Relaxed structures from a DFT study of an adlayer of SiH on Si-terminated C49-TiSi2(021) (axes a < c < b)

They can include metastable forms and reference structures, such as a clean host or a free molecule. Learned potentials proposed many of the starting structures, and made any amorphous part.

A slab (HSi61Ti30), relaxed in rev-vdW-DF2 with the first 50 atoms held:
92
Lattice="11.7086 0 0 -1.6479 11.592 0 0 0 25" pbc="T T F"
Si 1.822 2.099 6
Si 10.859 4.418 6
Si 8.188 6.736 6
Si 5.517 9.055 6
Si 2.845 11.373 6
Si 8.806 2.053 6.371
Si 6.135 4.371 6.371
Si 3.464 6.689 6.371
Si 0.793 9.008 6.371
Si 9.83 11.326 6.371
Ti 7.108 0.096 7.026
Ti 4.437 2.414 7.026
Ti 1.766 4.732 7.026
Ti -0.906 7.051 7.026
Ti 8.132 9.369 7.026
Ti 11.299 2.226 7.299
Ti 8.627 4.544 7.299
Ti 5.956 6.863 7.299
Ti 3.285 9.181 7.299
Ti 0.614 11.499 7.299
Si 9.6 0.269 7.954
Si 6.929 2.587 7.954
Si 4.258 4.906 7.954
Si 1.586 7.224 7.954
Si -1.085 9.543 7.954
Si 4.876 0.222 8.325
Si 2.205 2.541 8.325
Si -0.466 4.859 8.325
Si 8.571 7.177 8.325
Si 5.9 9.496 8.325
Si 0.732 0.844 9.162
Si 9.77 3.162 9.162
Si 7.098 5.481 9.162
Si 4.427 7.799 9.162
Si 1.756 10.117 9.162
Si 7.717 0.797 9.533
Si 5.045 3.115 9.533
Si 2.374 5.434 9.533
Si -0.297 7.752 9.533
Si 8.74 10.07 9.533
Ti 3.347 1.158 10.188
Ti 0.676 3.477 10.188
Ti 9.713 5.795 10.188
Ti 7.042 8.114 10.188
Ti 4.371 10.432 10.188
Ti 10.209 0.97 10.46
Ti 7.538 3.289 10.46
Ti 4.866 5.607 10.46
Ti 2.195 7.926 10.46
Ti -0.476 10.244 10.46
Si 5.839 1.334 11.136
Si 3.198 3.644 11.096
Si 0.486 5.997 11.096
Si 9.536 8.287 11.136
Si 6.863 10.605 11.133
Si 1.129 1.294 11.502
Si 10.16 3.618 11.502
Si 7.517 5.957 11.523
Si 4.841 8.276 11.531
Si 2.168 10.599 11.523
Si 8.705 1.936 12.332
Si 6.056 4.264 12.327
Si 3.37 6.581 12.35
Si 0.698 8.914 12.327
Si 9.729 11.209 12.332
Si 1.267 4.158 12.616
Si 3.938 1.827 12.842
Si 10.291 6.474 12.842
Si 7.613 8.77 12.805
Si 4.94 11.09 12.805
Ti 11.264 2.186 13.345
Ti 8.583 4.489 13.382
Ti 5.904 6.795 13.367
Ti 3.225 9.12 13.367
Ti 0.565 11.448 13.382
Ti 3.791 4.356 13.528
Ti 1.108 6.685 13.528
Ti 6.453 2.042 13.61
Ti 10.151 8.995 13.61
Ti 7.478 11.314 13.605
Si 2.025 2.531 14.291
Si -0.45 4.679 14.291
Si 4.794 0.121 14.37
Si 8.483 7.082 14.37
Si 5.819 9.403 14.363
Si 6.21 4.443 14.649
Si 0.853 9.092 14.649
Si 8.881 2.127 14.652
Si 3.538 6.775 14.728
Si 9.894 11.411 14.652
Si 1.884 4.869 15.331
H 1.923 4.914 16.832

A slab (HSi61Ti30), relaxed in rev-vdW-DF2 with the first 50 atoms held:
92
Lattice="11.7086 0 0 -1.6479 11.592 0 0 0 25" pbc="T T F"
Si 1.822 2.099 6
Si 10.859 4.418 6
Si 8.188 6.736 6
Si 5.517 9.055 6
Si 2.845 11.373 6
Si 8.806 2.053 6.371
Si 6.135 4.371 6.371
Si 3.464 6.689 6.371
Si 0.793 9.008 6.371
Si 9.83 11.326 6.371
Ti 7.108 0.096 7.026
Ti 4.437 2.414 7.026
Ti 1.766 4.732 7.026
Ti -0.906 7.051 7.026
Ti 8.132 9.369 7.026
Ti 11.299 2.226 7.299
Ti 8.627 4.544 7.299
Ti 5.956 6.863 7.299
Ti 3.285 9.181 7.299
Ti 0.614 11.499 7.299
Si 9.6 0.269 7.954
Si 6.929 2.587 7.954
Si 4.258 4.906 7.954
Si 1.586 7.224 7.954
Si -1.085 9.543 7.954
Si 4.876 0.222 8.325
Si 2.205 2.541 8.325
Si -0.466 4.859 8.325
Si 8.571 7.177 8.325
Si 5.9 9.496 8.325
Si 0.732 0.844 9.162
Si 9.77 3.162 9.162
Si 7.098 5.481 9.162
Si 4.427 7.799 9.162
Si 1.756 10.117 9.162
Si 7.717 0.797 9.533
Si 5.045 3.115 9.533
Si 2.374 5.434 9.533
Si -0.297 7.752 9.533
Si 8.74 10.07 9.533
Ti 3.347 1.158 10.188
Ti 0.676 3.477 10.188
Ti 9.713 5.795 10.188
Ti 7.042 8.114 10.188
Ti 4.371 10.432 10.188
Ti 10.209 0.97 10.46
Ti 7.538 3.289 10.46
Ti 4.866 5.607 10.46
Ti 2.195 7.926 10.46
Ti -0.476 10.244 10.46
Si 5.841 1.332 11.126
Si 3.191 3.651 11.116
Si 0.499 5.973 11.141
Si 9.539 8.295 11.127
Si 6.863 10.606 11.123
Si 1.144 1.331 11.518
Si 10.175 3.635 11.525
Si 7.513 5.96 11.508
Si 4.854 8.286 11.517
Si 2.177 10.606 11.516
Si 6.05 4.265 12.323
Si 3.393 6.589 12.32
Si 0.704 8.92 12.317
Si 9.741 11.235 12.329
Si 8.726 1.97 12.388
Si 3.922 1.82 12.795
Si 1.319 4.116 12.755
Si 10.282 6.49 12.79
Si 7.624 8.776 12.787
Si 4.951 11.094 12.789
Ti 5.925 6.802 13.341
Ti 3.245 9.134 13.335
Ti 0.562 11.454 13.34
Ti 11.265 2.193 13.391
Ti 8.564 4.524 13.379
Ti 6.434 2.031 13.569
Ti 3.809 4.363 13.608
Ti 1.163 6.733 13.582
Ti 10.153 9.018 13.616
Ti 7.48 11.284 13.565
Si 4.79 0.12 14.341
Si -0.374 4.851 14.284
Si 5.821 9.387 14.34
Si 2.159 2.437 14.364
Si 8.474 7.113 14.357
Si 6.231 4.427 14.645
Si 3.567 6.784 14.635
Si 0.877 9.121 14.63
Si 8.808 1.981 14.748
Si 9.881 11.429 14.651
Si 9.828 3.84 15.609
H 9.989 3.912 17.095

A slab (HSi61Ti30), relaxed in rev-vdW-DF2 with the first 50 atoms held:
92
Lattice="11.7086 0 0 -1.6479 11.592 0 0 0 25" pbc="T T F"
Si 1.822 2.099 6
Si 10.859 4.418 6
Si 8.188 6.736 6
Si 5.517 9.055 6
Si 2.845 11.373 6
Si 8.806 2.053 6.371
Si 6.135 4.371 6.371
Si 3.464 6.689 6.371
Si 0.793 9.008 6.371
Si 9.83 11.326 6.371
Ti 7.108 0.096 7.026
Ti 4.437 2.414 7.026
Ti 1.766 4.732 7.026
Ti -0.906 7.051 7.026
Ti 8.132 9.369 7.026
Ti 11.299 2.226 7.299
Ti 8.627 4.544 7.299
Ti 5.956 6.863 7.299
Ti 3.285 9.181 7.299
Ti 0.614 11.499 7.299
Si 9.6 0.269 7.954
Si 6.929 2.587 7.954
Si 4.258 4.906 7.954
Si 1.586 7.224 7.954
Si -1.085 9.543 7.954
Si 4.876 0.222 8.325
Si 2.205 2.541 8.325
Si -0.466 4.859 8.325
Si 8.571 7.177 8.325
Si 5.9 9.496 8.325
Si 0.732 0.844 9.162
Si 9.77 3.162 9.162
Si 7.098 5.481 9.162
Si 4.427 7.799 9.162
Si 1.756 10.117 9.162
Si 7.717 0.797 9.533
Si 5.045 3.115 9.533
Si 2.374 5.434 9.533
Si -0.297 7.752 9.533
Si 8.74 10.07 9.533
Ti 3.347 1.158 10.188
Ti 0.676 3.477 10.188
Ti 9.713 5.795 10.188
Ti 7.042 8.114 10.188
Ti 4.371 10.432 10.188
Ti 10.209 0.97 10.46
Ti 7.538 3.289 10.46
Ti 4.866 5.607 10.46
Ti 2.195 7.926 10.46
Ti -0.476 10.244 10.46
Si 5.847 1.338 11.127
Si 3.172 3.653 11.141
Si 0.494 5.991 11.116
Si 9.534 8.289 11.126
Si 6.863 10.606 11.123
Si 1.143 1.311 11.525
Si 10.194 3.639 11.518
Si 7.523 5.966 11.516
Si 4.848 8.29 11.517
Si 2.171 10.595 11.508
Si 8.729 1.952 12.329
Si 6.06 4.27 12.317
Si 3.375 6.604 12.32
Si 0.7 8.909 12.323
Si 9.76 11.235 12.388
Si 3.955 1.819 12.79
Si 1.218 4.203 12.756
Si 10.287 6.457 12.795
Si 7.615 8.782 12.788
Si 4.944 11.101 12.786
Ti 8.59 4.487 13.341
Ti 5.915 6.817 13.335
Ti 3.229 9.141 13.341
Ti 11.271 2.188 13.392
Ti 0.601 11.434 13.379
Ti 6.476 2.047 13.615
Ti 3.831 4.418 13.583
Ti 1.112 6.703 13.608
Ti 10.143 8.975 13.569
Ti 7.448 11.312 13.565
Si 2.185 2.63 14.283
Si 8.481 7.077 14.341
Si 5.803 9.403 14.34
Si 4.827 0.116 14.356
Si -0.563 4.799 14.363
Si 6.235 4.47 14.63
Si 3.543 6.804 14.635
Si 0.834 9.11 14.645
Si 8.901 2.117 14.651
Si 9.758 11.317 14.747
Si 1.39 1.002 15.61
H 1.435 1.17 17.095

A slab (H3Si63Ti30), relaxed in rev-vdW-DF2 with the first 50 atoms held:
96
Lattice="11.7086 0 0 -1.6479 11.592 0 0 0 25" pbc="T T F"
Si 1.822 2.099 6
Si 10.859 4.418 6
Si 8.188 6.736 6
Si 5.517 9.055 6
Si 2.845 11.373 6
Si 8.806 2.053 6.371
Si 6.135 4.371 6.371
Si 3.464 6.689 6.371
Si 0.793 9.008 6.371
Si 9.83 11.326 6.371
Ti 7.108 0.096 7.026
Ti 4.437 2.414 7.026
Ti 1.766 4.732 7.026
Ti -0.906 7.051 7.026
Ti 8.132 9.369 7.026
Ti 11.299 2.226 7.299
Ti 8.627 4.544 7.299
Ti 5.956 6.863 7.299
Ti 3.285 9.181 7.299
Ti 0.614 11.499 7.299
Si 9.6 0.269 7.954
Si 6.929 2.587 7.954
Si 4.258 4.906 7.954
Si 1.586 7.224 7.954
Si -1.085 9.543 7.954
Si 4.876 0.222 8.325
Si 2.205 2.541 8.325
Si -0.466 4.859 8.325
Si 8.571 7.177 8.325
Si 5.9 9.496 8.325
Si 0.732 0.844 9.162
Si 9.77 3.162 9.162
Si 7.098 5.481 9.162
Si 4.427 7.799 9.162
Si 1.756 10.117 9.162
Si 7.717 0.797 9.533
Si 5.045 3.115 9.533
Si 2.374 5.434 9.533
Si -0.297 7.752 9.533
Si 8.74 10.07 9.533
Ti 3.347 1.158 10.188
Ti 0.676 3.477 10.188
Ti 9.713 5.795 10.188
Ti 7.042 8.114 10.188
Ti 4.371 10.432 10.188
Ti 10.209 0.97 10.46
Ti 7.538 3.289 10.46
Ti 4.866 5.607 10.46
Ti 2.195 7.926 10.46
Ti -0.476 10.244 10.46
Si 5.864 1.317 11.095
Si 3.17 3.67 11.084
Si 0.491 5.964 11.142
Si 9.557 8.284 11.091
Si 6.845 10.626 11.091
Si 1.119 1.304 11.521
Si 10.179 3.638 11.538
Si 7.493 5.931 11.515
Si 4.826 8.269 11.509
Si 2.165 10.579 11.509
Si 3.377 6.589 12.324
Si 0.706 8.907 12.324
Si 8.737 1.977 12.374
Si 6.039 4.254 12.363
Si 9.732 11.221 12.37
Si 3.925 1.825 12.62
Si 7.625 8.777 12.617
Si 1.305 4.133 12.781
Si 10.29 6.489 12.809
Si 4.954 11.1 12.889
Ti 5.918 6.824 13.361
Ti 3.235 9.122 13.398
Ti 0.584 11.456 13.361
Ti 6.436 2.025 13.5
Ti 11.268 2.183 13.459
Ti 3.79 4.363 13.52
Ti 8.563 4.521 13.454
Ti 10.152 9.003 13.523
Ti 7.471 11.28 13.49
Ti 1.151 6.721 13.571
Si 4.69 0.203 14.299
Si 2.235 2.372 14.306
Si -0.392 4.865 14.315
Si 8.399 7.18 14.302
Si 5.909 9.302 14.294
Si 3.541 6.766 14.647
Si 0.858 9.096 14.646
Si 8.77 1.944 14.73
Si 6.204 4.427 14.762
Si 9.877 11.407 14.773
Si 4.595 2.559 15.325
Si 8.249 9.54 15.327
Si 9.917 3.694 15.617
H 4.614 2.586 16.826
H 8.268 9.566 16.827
H 10.086 3.753 17.1

A slab (H3Si63Ti30), relaxed in rev-vdW-DF2 with the first 50 atoms held:
96
Lattice="11.7086 0 0 -1.6479 11.592 0 0 0 25" pbc="T T F"
Si 1.822 2.099 6
Si 10.859 4.418 6
Si 8.188 6.736 6
Si 5.517 9.055 6
Si 2.845 11.373 6
Si 8.806 2.053 6.371
Si 6.135 4.371 6.371
Si 3.464 6.689 6.371
Si 0.793 9.008 6.371
Si 9.83 11.326 6.371
Ti 7.108 0.096 7.026
Ti 4.437 2.414 7.026
Ti 1.766 4.732 7.026
Ti -0.906 7.051 7.026
Ti 8.132 9.369 7.026
Ti 11.299 2.226 7.299
Ti 8.627 4.544 7.299
Ti 5.956 6.863 7.299
Ti 3.285 9.181 7.299
Ti 0.614 11.499 7.299
Si 9.6 0.269 7.954
Si 6.929 2.587 7.954
Si 4.258 4.906 7.954
Si 1.586 7.224 7.954
Si -1.085 9.543 7.954
Si 4.876 0.222 8.325
Si 2.205 2.541 8.325
Si -0.466 4.859 8.325
Si 8.571 7.177 8.325
Si 5.9 9.496 8.325
Si 0.732 0.844 9.162
Si 9.77 3.162 9.162
Si 7.098 5.481 9.162
Si 4.427 7.799 9.162
Si 1.756 10.117 9.162
Si 7.717 0.797 9.533
Si 5.045 3.115 9.533
Si 2.374 5.434 9.533
Si -0.297 7.752 9.533
Si 8.74 10.07 9.533
Ti 3.347 1.158 10.188
Ti 0.676 3.477 10.188
Ti 9.713 5.795 10.188
Ti 7.042 8.114 10.188
Ti 4.371 10.432 10.188
Ti 10.209 0.97 10.46
Ti 7.538 3.289 10.46
Ti 4.866 5.607 10.46
Ti 2.195 7.926 10.46
Ti -0.476 10.244 10.46
Si 5.835 1.328 11.129
Si 3.206 3.635 11.082
Si 0.481 5.992 11.114
Si 9.56 8.28 11.093
Si 6.845 10.626 11.091
Si 1.13 1.308 11.53
Si 10.168 3.632 11.537
Si 7.497 5.942 11.495
Si 4.819 8.257 11.519
Si 2.177 10.604 11.526
Si 6.054 4.255 12.316
Si 0.714 8.919 12.322
Si 8.717 1.973 12.382
Si 3.376 6.578 12.377
Si 9.733 11.224 12.369
Si 1.306 4.125 12.61
Si 7.63 8.778 12.612
Si 3.92 1.81 12.837
Si 4.945 11.106 12.83
Si 10.304 6.477 12.859
Ti 11.268 2.197 13.437
Ti 8.524 4.528 13.416
Ti 5.941 6.806 13.359
Ti 3.232 9.141 13.396
Ti 0.572 11.431 13.396
Ti 3.813 4.342 13.506
Ti 1.126 6.703 13.539
Ti 10.157 8.994 13.518
Ti 7.476 11.277 13.497
Ti 6.427 2.036 13.562
Si 2.073 2.538 14.315
Si -0.304 4.768 14.31
Si 8.394 7.169 14.287
Si 5.91 9.315 14.285
Si 4.789 0.121 14.363
Si 6.184 4.426 14.645
Si 0.858 9.08 14.649
Si 8.797 1.949 14.738
Si 3.591 6.803 14.781
Si 9.883 11.398 14.767
Si 8.254 9.507 15.326
Si 2.085 5.001 15.361
Si 9.779 3.829 15.606
H 8.28 9.544 16.827
H 2.01 4.951 16.857
H 10.065 3.824 17.075

A slab (H3Si63Ti30), relaxed in rev-vdW-DF2 with the first 50 atoms held:
96
Lattice="11.7086 0 0 -1.6479 11.592 0 0 0 25" pbc="T T F"
Si 1.822 2.099 6
Si 10.859 4.418 6
Si 8.188 6.736 6
Si 5.517 9.055 6
Si 2.845 11.373 6
Si 8.806 2.053 6.371
Si 6.135 4.371 6.371
Si 3.464 6.689 6.371
Si 0.793 9.008 6.371
Si 9.83 11.326 6.371
Ti 7.108 0.096 7.026
Ti 4.437 2.414 7.026
Ti 1.766 4.732 7.026
Ti -0.906 7.051 7.026
Ti 8.132 9.369 7.026
Ti 11.299 2.226 7.299
Ti 8.627 4.544 7.299
Ti 5.956 6.863 7.299
Ti 3.285 9.181 7.299
Ti 0.614 11.499 7.299
Si 9.6 0.269 7.954
Si 6.929 2.587 7.954
Si 4.258 4.906 7.954
Si 1.586 7.224 7.954
Si -1.085 9.543 7.954
Si 4.876 0.222 8.325
Si 2.205 2.541 8.325
Si -0.466 4.859 8.325
Si 8.571 7.177 8.325
Si 5.9 9.496 8.325
Si 0.732 0.844 9.162
Si 9.77 3.162 9.162
Si 7.098 5.481 9.162
Si 4.427 7.799 9.162
Si 1.756 10.117 9.162
Si 7.717 0.797 9.533
Si 5.045 3.115 9.533
Si 2.374 5.434 9.533
Si -0.297 7.752 9.533
Si 8.74 10.07 9.533
Ti 3.347 1.158 10.188
Ti 0.676 3.477 10.188
Ti 9.713 5.795 10.188
Ti 7.042 8.114 10.188
Ti 4.371 10.432 10.188
Ti 10.209 0.97 10.46
Ti 7.538 3.289 10.46
Ti 4.866 5.607 10.46
Ti 2.195 7.926 10.46
Ti -0.476 10.244 10.46
Si 5.839 1.325 11.133
Si 3.178 3.662 11.099
Si 0.491 5.967 11.133
Si 9.556 8.284 11.078
Si 6.856 10.627 11.078
Si 1.148 1.323 11.539
Si 10.181 3.647 11.534
Si 7.499 5.94 11.496
Si 4.826 8.26 11.496
Si 2.178 10.593 11.534
Si 6.04 4.275 12.323
Si 3.382 6.582 12.323
Si 8.74 1.986 12.376
Si 0.736 8.932 12.376
Si 9.75 11.234 12.356
Si 7.617 8.776 12.602
Si 3.884 1.865 12.752
Si 1.3 4.108 12.752
Si 10.295 6.495 12.799
Si 4.981 11.106 12.799
Ti 5.92 6.822 13.342
Ti 11.26 2.182 13.428
Ti 8.566 4.545 13.423
Ti 3.294 9.121 13.423
Ti 0.575 11.455 13.428
Ti 6.465 2.08 13.532
Ti 1.15 6.694 13.532
Ti 10.113 9.004 13.486
Ti 7.491 11.279 13.486
Ti 3.798 4.376 13.593
Si 4.857 0.296 14.29
Si -0.391 4.85 14.29
Si 8.387 7.174 14.274
Si 5.922 9.313 14.274
Si 2.143 2.47 14.365
Si 8.804 1.947 14.732
Si 6.208 4.445 14.65
Si 3.527 6.772 14.65
Si 0.688 8.991 14.732
Si 9.882 11.386 14.753
Si 8.235 9.488 15.32
Si 9.87 3.754 15.611
Si 2.329 10.3 15.611
H 8.282 9.543 16.82
H 10.061 3.808 17.095
H 2.354 10.496 17.095

A slab (H5Si65Ti30), relaxed in rev-vdW-DF2 with the first 50 atoms held:
100
Lattice="11.7086 0 0 -1.6479 11.592 0 0 0 25" pbc="T T F"
Si 1.822 2.099 6
Si 10.859 4.418 6
Si 8.188 6.736 6
Si 5.517 9.055 6
Si 2.845 11.373 6
Si 8.806 2.053 6.371
Si 6.135 4.371 6.371
Si 3.464 6.689 6.371
Si 0.793 9.008 6.371
Si 9.83 11.326 6.371
Ti 7.108 0.096 7.026
Ti 4.437 2.414 7.026
Ti 1.766 4.732 7.026
Ti -0.906 7.051 7.026
Ti 8.132 9.369 7.026
Ti 11.299 2.226 7.299
Ti 8.627 4.544 7.299
Ti 5.956 6.863 7.299
Ti 3.285 9.181 7.299
Ti 0.614 11.499 7.299
Si 9.6 0.269 7.954
Si 6.929 2.587 7.954
Si 4.258 4.906 7.954
Si 1.586 7.224 7.954
Si -1.085 9.543 7.954
Si 4.876 0.222 8.325
Si 2.205 2.541 8.325
Si -0.466 4.859 8.325
Si 8.571 7.177 8.325
Si 5.9 9.496 8.325
Si 0.732 0.844 9.162
Si 9.77 3.162 9.162
Si 7.098 5.481 9.162
Si 4.427 7.799 9.162
Si 1.756 10.117 9.162
Si 7.717 0.797 9.533
Si 5.045 3.115 9.533
Si 2.374 5.434 9.533
Si -0.297 7.752 9.533
Si 8.74 10.07 9.533
Ti 3.347 1.158 10.188
Ti 0.676 3.477 10.188
Ti 9.713 5.795 10.188
Ti 7.042 8.114 10.188
Ti 4.371 10.432 10.188
Ti 10.209 0.97 10.46
Ti 7.538 3.289 10.46
Ti 4.866 5.607 10.46
Ti 2.195 7.926 10.46
Ti -0.476 10.244 10.46
Si 5.851 1.316 11.108
Si 3.187 3.672 11.06
Si 0.479 5.979 11.108
Si 9.551 8.278 11.084
Si 6.852 10.621 11.084
Si 1.13 1.302 11.534
Si 10.183 3.634 11.53
Si 7.491 5.935 11.511
Si 4.822 8.252 11.511
Si 2.164 10.593 11.53
Si 8.745 1.971 12.364
Si 6.044 4.26 12.357
Si 3.367 6.583 12.357
Si 0.72 8.935 12.364
Si 9.741 11.224 12.373
Si 3.882 1.863 12.632
Si 1.298 4.106 12.632
Si 7.607 8.765 12.611
Si 10.297 6.481 12.832
Si 4.967 11.106 12.832
Ti 8.565 4.514 13.419
Ti 5.917 6.818 13.375
Ti 3.264 9.115 13.419
Ti 6.471 2.049 13.501
Ti 11.272 2.19 13.454
Ti 3.776 4.351 13.533
Ti 1.118 6.695 13.501
Ti 10.107 8.994 13.488
Ti 7.482 11.272 13.488
Ti 0.582 11.467 13.454
Si 4.773 0.336 14.271
Si -0.339 4.773 14.272
Si 8.391 7.16 14.278
Si 5.908 9.315 14.278
Si 2.181 2.514 14.364
Si 8.811 1.937 14.724
Si 6.265 4.483 14.746
Si 3.556 6.834 14.746
Si 0.678 8.996 14.724
Si 9.879 11.383 14.776
Si 4.76 2.736 15.344
Si 2.038 5.098 15.344
Si 8.241 9.495 15.322
Si 9.806 3.79 15.609
Si 2.372 10.242 15.609
H 4.656 2.662 16.838
H 1.98 4.985 16.839
H 8.278 9.538 16.823
H 10.12 3.794 17.072
H 2.332 10.553 17.072

A slab (H5Si65Ti30), relaxed in rev-vdW-DF2 with the first 50 atoms held:
100
Lattice="11.7086 0 0 -1.6479 11.592 0 0 0 25" pbc="T T F"
Si 1.822 2.099 6
Si 10.859 4.418 6
Si 8.188 6.736 6
Si 5.517 9.055 6
Si 2.845 11.373 6
Si 8.806 2.053 6.371
Si 6.135 4.371 6.371
Si 3.464 6.689 6.371
Si 0.793 9.008 6.371
Si 9.83 11.326 6.371
Ti 7.108 0.096 7.026
Ti 4.437 2.414 7.026
Ti 1.766 4.732 7.026
Ti -0.906 7.051 7.026
Ti 8.132 9.369 7.026
Ti 11.299 2.226 7.299
Ti 8.627 4.544 7.299
Ti 5.956 6.863 7.299
Ti 3.285 9.181 7.299
Ti 0.614 11.499 7.299
Si 9.6 0.269 7.954
Si 6.929 2.587 7.954
Si 4.258 4.906 7.954
Si 1.586 7.224 7.954
Si -1.085 9.543 7.954
Si 4.876 0.222 8.325
Si 2.205 2.541 8.325
Si -0.466 4.859 8.325
Si 8.571 7.177 8.325
Si 5.9 9.496 8.325
Si 0.732 0.844 9.162
Si 9.77 3.162 9.162
Si 7.098 5.481 9.162
Si 4.427 7.799 9.162
Si 1.756 10.117 9.162
Si 7.717 0.797 9.533
Si 5.045 3.115 9.533
Si 2.374 5.434 9.533
Si -0.297 7.752 9.533
Si 8.74 10.07 9.533
Ti 3.347 1.158 10.188
Ti 0.676 3.477 10.188
Ti 9.713 5.795 10.188
Ti 7.042 8.114 10.188
Ti 4.371 10.432 10.188
Ti 10.209 0.97 10.46
Ti 7.538 3.289 10.46
Ti 4.866 5.607 10.46
Ti 2.195 7.926 10.46
Ti -0.476 10.244 10.46
Si 5.846 1.34 11.082
Si 3.169 3.658 11.099
Si 0.507 5.97 11.088
Si 9.534 8.297 11.09
Si 6.873 10.607 11.096
Si 1.157 1.326 11.517
Si 10.191 3.652 11.519
Si 7.524 5.966 11.519
Si 4.845 8.29 11.519
Si 2.18 10.609 11.528
Si 9.771 11.258 12.348
Si 8.757 1.991 12.35
Si 6.081 4.311 12.35
Si 3.408 6.626 12.351
Si 0.744 8.954 12.353
Si 3.944 1.828 12.711
Si 1.256 4.152 12.742
Si 10.304 6.474 12.692
Si 7.626 8.783 12.745
Si 4.957 11.115 12.7
Ti 11.285 2.195 13.404
Ti 8.612 4.526 13.431
Ti 5.932 6.841 13.404
Ti 3.274 9.159 13.449
Ti 0.582 11.491 13.448
Ti 6.482 2.069 13.47
Ti 3.816 4.393 13.487
Ti 1.13 6.707 13.473
Ti 10.18 9.015 13.475
Ti 7.502 11.351 13.486
Si 4.945 0.271 14.275
Si 2.295 2.579 14.278
Si -0.464 4.951 14.286
Si 8.663 7.193 14.285
Si 5.916 9.592 14.283
Si 8.715 2.009 14.724
Si 6.104 4.271 14.724
Si 3.364 6.634 14.722
Si 0.737 8.923 14.721
Si 9.777 11.217 14.717
Si 0.895 1.383 15.572
Si 10.359 3.338 15.586
Si 7.201 6.078 15.586
Si 4.966 8.015 15.578
Si 2.035 10.571 15.584
H 1.057 1.487 17.054
H 10.451 3.508 17.068
H 7.355 6.196 17.068
H 5.054 8.189 17.06
H 2.18 10.698 17.067

A slab (H5Si65Ti30), relaxed in rev-vdW-DF2 with the first 50 atoms held:
100
Lattice="11.7086 0 0 -1.6479 11.592 0 0 0 25" pbc="T T F"
Si 1.822 2.099 6
Si 10.859 4.418 6
Si 8.188 6.736 6
Si 5.517 9.055 6
Si 2.845 11.373 6
Si 8.806 2.053 6.371
Si 6.135 4.371 6.371
Si 3.464 6.689 6.371
Si 0.793 9.008 6.371
Si 9.83 11.326 6.371
Ti 7.108 0.096 7.026
Ti 4.437 2.414 7.026
Ti 1.766 4.732 7.026
Ti -0.906 7.051 7.026
Ti 8.132 9.369 7.026
Ti 11.299 2.226 7.299
Ti 8.627 4.544 7.299
Ti 5.956 6.863 7.299
Ti 3.285 9.181 7.299
Ti 0.614 11.499 7.299
Si 9.6 0.269 7.954
Si 6.929 2.587 7.954
Si 4.258 4.906 7.954
Si 1.586 7.224 7.954
Si -1.085 9.543 7.954
Si 4.876 0.222 8.325
Si 2.205 2.541 8.325
Si -0.466 4.859 8.325
Si 8.571 7.177 8.325
Si 5.9 9.496 8.325
Si 0.732 0.844 9.162
Si 9.77 3.162 9.162
Si 7.098 5.481 9.162
Si 4.427 7.799 9.162
Si 1.756 10.117 9.162
Si 7.717 0.797 9.533
Si 5.045 3.115 9.533
Si 2.374 5.434 9.533
Si -0.297 7.752 9.533
Si 8.74 10.07 9.533
Ti 3.347 1.158 10.188
Ti 0.676 3.477 10.188
Ti 9.713 5.795 10.188
Ti 7.042 8.114 10.188
Ti 4.371 10.432 10.188
Ti 10.209 0.97 10.46
Ti 7.538 3.289 10.46
Ti 4.866 5.607 10.46
Ti 2.195 7.926 10.46
Ti -0.476 10.244 10.46
Si 5.84 1.341 11.097
Si 3.178 3.651 11.089
Si 0.497 5.979 11.089
Si 9.543 8.288 11.097
Si 6.869 10.614 11.082
Si 1.153 1.334 11.519
Si 10.195 3.648 11.519
Si 7.516 5.97 11.518
Si 4.852 8.289 11.528
Si 2.182 10.6 11.518
Si 8.752 1.994 12.35
Si 6.078 4.305 12.349
Si 0.735 8.942 12.349
Si 9.78 11.264 12.35
Si 3.417 6.635 12.353
Si 3.928 1.832 12.744
Si 1.266 4.157 12.691
Si 10.298 6.464 12.744
Si 7.626 8.797 12.704
Si 4.965 11.105 12.706
Ti 11.283 2.207 13.431
Ti 8.601 4.524 13.403
Ti 5.948 6.837 13.449
Ti 0.597 11.47 13.403
Ti 6.487 2.072 13.487
Ti 3.8 4.39 13.474
Ti 1.141 6.698 13.474
Ti 10.176 9.032 13.486
Ti 3.259 9.169 13.45
Ti 7.504 11.344 13.469
Si 4.968 0.256 14.282
Si 2.208 2.633 14.284
Si -0.374 4.874 14.285
Si 8.591 7.273 14.281
Si 5.955 9.555 14.272
Si 8.776 1.954 14.723
Si 6.034 4.311 14.719
Si 3.399 6.612 14.721
Si 0.747 8.899 14.719
Si 9.737 11.281 14.724
Si 1.315 1.025 15.585
Si 9.866 3.765 15.585
Si 7.626 5.704 15.575
Si 4.768 8.199 15.584
Si 1.901 10.673 15.575
H 1.408 1.192 17.067
H 10.018 3.883 17.068
H 7.711 5.875 17.058
H 4.896 8.342 17.066
H 2.057 10.781 17.057
